Relaxed crystal structures

Lu4Sb3Se (Cmmm), relaxed in r2SCAN:
{"group": "Cmmm", "cell": {"a": 8.437, "b": 11.938, "c": 4.225}, "sites": [["Lu", "4g", 0.2471, 0, 0], ["Lu", "4j", 0, 0.2478, 0.5], ["Sb", "2c", 0.5, 0, 0.5], ["Sb", "4e", 0.25, 0.25, 0], ["Se", "2d", 0, 0, 0.5]]}

Zr3B4Se (P-6m2), relaxed in r2SCAN:
{"group": "P-6m2", "cell": {"a": 3.261, "c": 10.83}, "sites": [["Zr", "1a", 0, 0, 0], ["Zr", "2g", 0, 0, 0.3175], ["B", "2h", "1/3", "2/3", 0.1612], ["B", "2i", "2/3", "1/3", 0.1617], ["Se", "1d", "1/3", "2/3", 0.5]]}

Nb4As3Se (P-6m2), relaxed in r2SCAN:
{"group": "P-6m2", "cell": {"a": 6.887, "c": 3.438}, "sites": [["Nb", "1f", "2/3", "1/3", 0.5], ["Nb", "3k", 0.1686, 0.8314, 0.5], ["As", "3j", 0.5002, 0.4998, 0], ["Se", "1a", 0, 0, 0]]}

Hf4SeS3 (P-6m2), relaxed in r2SCAN:
{"group": "P-6m2", "cell": {"a": 6.855, "c": 3.475}, "sites": [["Hf", "1f", "2/3", "1/3", 0.5], ["Hf", "3k", 0.1719, 0.8281, 0.5], ["S", "3j", 0.5005, 0.4995, 0], ["Se", "1a", 0, 0, 0]]}

Na4Li3Se (P4/nmm), relaxed in r2SCAN:
{"group": "P4/nmm", "origin": 2, "cell": {"a": 4.176, "c": 26.911}, "sites": [["Li", "2a", 0.75, 0.25, 0], ["Li", "4f", 0.75, 0.25, 0.1119], ["Se", "2c", 0.25, 0.25, 0.0562], ["Na", "2c", 0.25, 0.25, 0.784], ["Na", "2c", 0.25, 0.25, 0.2995], ["Na", "2c", 0.25, 0.25, 0.621], ["Na", "2c", 0.25, 0.25, 0.4601]]}

Li4Ag3Se (Cmcm), relaxed in r2SCAN:
{"group": "Cmcm", "cell": {"a": 4.081, "b": 32.191, "c": 4.116}, "sites": [["Li", "4c", 0, 0.7501, 0.25], ["Li", "4c", 0, 0.6541, 0.25], ["Li", "4c", 0, 0.8448, 0.25], ["Li", "4c", 0, 0.9679, 0.25], ["Se", "4c", 0, 0.2027, 0.25], ["Ag", "4c", 0, 0.0909, 0.25], ["Ag", "4c", 0, 0.4073, 0.25], ["Ag", "4c", 0, 0.5296, 0.25]]}

Nb4SeS3 (P-6m2), relaxed in PBEsol:
{"group": "P-6m2", "cell": {"a": 6.612, "c": 3.327}, "sites": [["Nb", "1f", "2/3", "1/3", 0.5], ["Nb", "3k", 0.179, 0.821, 0.5], ["S", "3j", 0.5017, 0.4983, 0], ["Se", "1a", 0, 0, 0]]}

Nb4As3Se (P-6m2), relaxed in PBEsol:
{"group": "P-6m2", "cell": {"a": 3.396, "c": 13.752}, "sites": [["Nb", "2h", "1/3", "2/3", 0.1258], ["Nb", "2h", "1/3", "2/3", 0.3748], ["As", "2g", 0, 0, 0.25], ["As", "1b", 0, 0, 0.5], ["Se", "1a", 0, 0, 0]]}

Hf3B4Se (P-6m2), relaxed in r2SCAN:
{"group": "P-6m2", "cell": {"a": 3.226, "c": 10.651}, "sites": [["Hf", "1a", 0, 0, 0], ["Hf", "2g", 0, 0, 0.3167], ["B", "2h", "1/3", "2/3", 0.1607], ["B", "2i", "2/3", "1/3", 0.1612], ["Se", "1d", "1/3", "2/3", 0.5]]}

Y3Ga4Se (R-3m), relaxed in r2SCAN:
{"group": "R-3m", "cell": {"a": 4.143, "c": 34.962}, "sites": [["Y", "3a", 0, 0, 0], ["Y", "6c", 0, 0, 0.1186], ["Ga", "6c", 0, 0, 0.3868], ["Ga", "6c", 0, 0, 0.268], ["Se", "3b", 0, 0, 0.5]]}
